Relaxed point defects in MnMoO4 (P2/c)

Each is one defect in a periodic cell, named by the atoms that it adds and removes. Nearby atoms may have rearranged, and its site needn't be the most stable one. Unless it was free, the lattice is the bulk crystal's, which may come from another functional.

One O vacancy (Mn16Mo16O63), relaxed in r2SCAN+U:
95
Lattice="-9.6063 -5.7646 -0.0002 19.2125 0 0.0004 -0.1071 5.7646 9.9161" pbc="T T T"
O -3.445 -3.479 0.261
O 1.375 -3.482 0.279
O 6.197 -3.465 0.26
O 10.801 -0.892 0.509
O 1.184 -0.667 0.494
O 6.031 -0.725 0.488
O 15.558 -0.733 0.494
Mn -4.846 -4.714 1.22
Mn -0.015 -4.689 1.243
Mn 4.814 -4.651 1.236
Mo -2.462 -1.836 1.233
Mo 2.368 -1.795 1.229
Mo 7.229 -1.801 1.235
Mo 12.097 -1.809 1.35
Mn 9.478 -4.851 1.364
O -6.402 -3.539 1.956
O -1.278 -0.747 2.012
O 3.595 -0.733 1.952
O 8.418 -0.699 1.978
O 13.263 -0.669 2.009
O -1.428 -3.479 2.206
O 3.403 -3.47 2.202
O 8.207 -3.472 2.219
O -3.507 -2.314 2.739
O 1.331 -2.285 2.713
O 6.166 -2.266 2.737
O 10.969 -2.243 2.78
O 1.053 0.719 2.979
O 5.968 0.714 2.96
O 10.78 0.717 2.962
O 15.562 0.732 2.989
Mn 4.775 -1.052 3.696
Mn -0.013 -1.027 3.724
Mn 9.555 -1.045 3.737
Mo 7.156 1.803 3.716
Mo 11.981 1.815 3.7
Mo 16.753 1.836 3.73
Mn -4.818 -1.08 3.776
Mo 2.34 1.837 3.791
O 3.609 0.736 4.384
O 13.171 0.72 4.445
O -1.286 0.741 4.487
O 8.368 0.727 4.458
O 3.347 -2.241 4.616
O -6.263 -2.286 4.696
O -1.422 -2.274 4.686
O 8.161 -2.255 4.699
O 6.129 2.292 5.224
O 10.93 2.318 5.192
O 15.713 2.322 5.227
O 1.264 2.323 5.308
O -3.651 -0.721 5.478
O 1.129 -0.663 5.463
O 5.933 -0.69 5.464
O 10.723 -0.671 5.484
Mo 2.339 -1.775 6.14
Mo -7.322 -1.805 6.212
Mo -2.431 -1.815 6.206
Mo 7.127 -1.782 6.208
Mn 14.409 1.009 6.16
Mn -0.082 1.088 6.214
Mn 4.729 1.082 6.183
Mn 9.562 1.102 6.202
O -6.069 -0.738 6.923
O -1.241 -0.717 6.947
O 3.551 -0.709 6.912
O 8.327 -0.693 6.95
O 13.032 2.286 6.985
O -1.463 2.312 7.173
O 3.343 2.273 7.191
O 8.161 2.29 7.164
O 10.951 3.46 7.647
O 1.293 3.497 7.738
O 6.128 3.477 7.721
O 15.692 3.494 7.715
O -3.662 0.716 7.926
O 5.923 0.722 7.948
O 1.103 0.716 7.969
O 10.687 0.776 7.981
Mo 12.083 1.776 8.489
Mo -2.484 1.814 8.676
Mo 2.324 1.799 8.693
Mo 7.12 1.814 8.676
Mn -0.1 4.724 8.682
Mn 4.708 4.681 8.68
Mn 9.565 4.684 8.663
Mn 14.278 4.683 8.671
O -6.017 0.664 9.397
O -1.281 0.731 9.419
O 3.502 0.675 9.434
O 8.334 0.746 9.455
O 12.758 3.364 9.613
O 3.314 3.455 9.647
O -1.497 3.495 9.657
O 8.178 3.468 9.659
